Relaxed structures: R-3m Ba2PCl(10-14) on P4/nmm BaHBr(001)

1 cell of Ba2PCl(10-14) on 2 of BaHBr(001), with [1-210] along [100]; the film is strained by −1.5% and −2.7% in the plane and +1.0% along its normal. The learned potential PET-MAD placed the film on the substrate, for up to three pairs of terminations. DFT then relaxed up to 6 Å on each side of the interface, with the rest of the substrate held and the rest of the film rigid, and the same atoms of each slab alone.

The interface (26 Ba, 12 Br, 7 Cl, 12 H and 7 P atoms), relaxed in r2SCAN+rVV10:
64
Lattice="4.5178 0 0 0 9.0355 0 0 0 56" pbc="T T F"
Br 2.258 0.002 6.739
Br 2.258 4.52 6.739
Ba 0 2.261 7.912
Ba 0 6.779 7.912
H 0 0 9.324
H 2.254 2.257 9.324
H 0 4.518 9.324
H 2.254 6.775 9.324
Ba 2.254 0.003 10.742
Ba 2.254 4.521 10.742
Br 0 2.259 11.827
Br 0 6.777 11.827
Br 2.259 0 14.118
Br 2.259 4.518 14.118
Ba 0 2.259 15.214
Ba 0 6.777 15.214
H 0 0 16.642
H 2.259 2.259 16.642
H 0 4.518 16.642
H 2.259 6.777 16.642
Ba 2.259 0 18.069
Ba 2.259 4.518 18.069
Br 0 2.259 19.166
Br 0 6.777 19.166
Br 2.259 0 21.456
Br 2.259 4.518 21.456
Ba 0.002 2.199 22.544
Ba 0.002 6.836 22.545
H 0.002 4.516 23.821
H 2.262 2.182 23.958
H 2.262 6.85 23.96
H 0.002 0.001 24.099
Ba 2.262 4.51 25.129
Ba 2.263 0.004 25.643
Br 0.004 2.437 26.328
Br 0.004 6.598 26.296
P 2.277 8.982 29.267
Ba 0.019 6.899 29.421
Ba 0.02 2.138 29.525
Cl 2.277 4.551 29.517
Ba 2.283 0.115 32.522
P 0.025 2.23 32.728
Cl 0.025 6.769 32.702
Ba 2.284 4.377 32.838
Ba 0.028 2.411 35.893
Cl 2.286 0.02 36.01
P 2.286 4.537 36.005
Ba 0.027 6.665 36.114
Ba 2.287 4.727 39.188
Cl 0.027 2.337 39.305
P 0.027 6.853 39.3
Ba 2.286 8.981 39.409
Ba 0.028 7.043 42.483
P 2.286 0.134 42.596
Cl 2.286 4.653 42.6
Ba 0.027 2.262 42.704
Ba 2.287 0.297 45.767
P 0.026 2.436 45.897
Ba 2.285 4.581 45.998
Cl 0.029 6.964 45.954
Ba 0.033 2.592 49.031
Cl 2.295 0.164 49.13
P 2.29 4.766 49.099
Ba 0.033 6.78 49.27

The strained slab of R-3m Ba2PCl(10-14) alone (14 Ba, 7 Cl and 7 P atoms), relaxed in r2SCAN+rVV10:
28
Lattice="4.5178 0 0 0 9.0355 0 0 0 33.6" pbc="T T F"
Ba 0.039 6.877 6.846
Cl 2.298 4.486 6.988
P 2.298 8.899 7.01
Ba 0.039 2.039 7.062
Ba 2.297 0.055 10.121
Cl 0.038 6.712 10.144
P 0.038 2.208 10.214
Ba 2.297 4.352 10.322
Ba 0.037 2.382 13.393
P 2.295 4.509 13.505
Cl 2.296 9.028 13.51
Ba 0.036 6.637 13.614
Ba 2.296 4.699 16.688
Cl 0.037 2.308 16.805
P 0.037 6.825 16.8
Ba 2.295 8.953 16.909
Ba 0.037 7.015 19.983
P 2.295 0.106 20.095
Cl 2.296 4.625 20.1
Ba 0.036 2.234 20.204
Ba 2.297 0.269 23.267
P 0.036 2.408 23.397
Ba 2.294 4.553 23.498
Cl 0.038 6.936 23.454
Ba 0.042 2.564 26.531
Cl 2.304 0.136 26.63
P 2.3 4.737 26.599
Ba 0.042 6.752 26.77
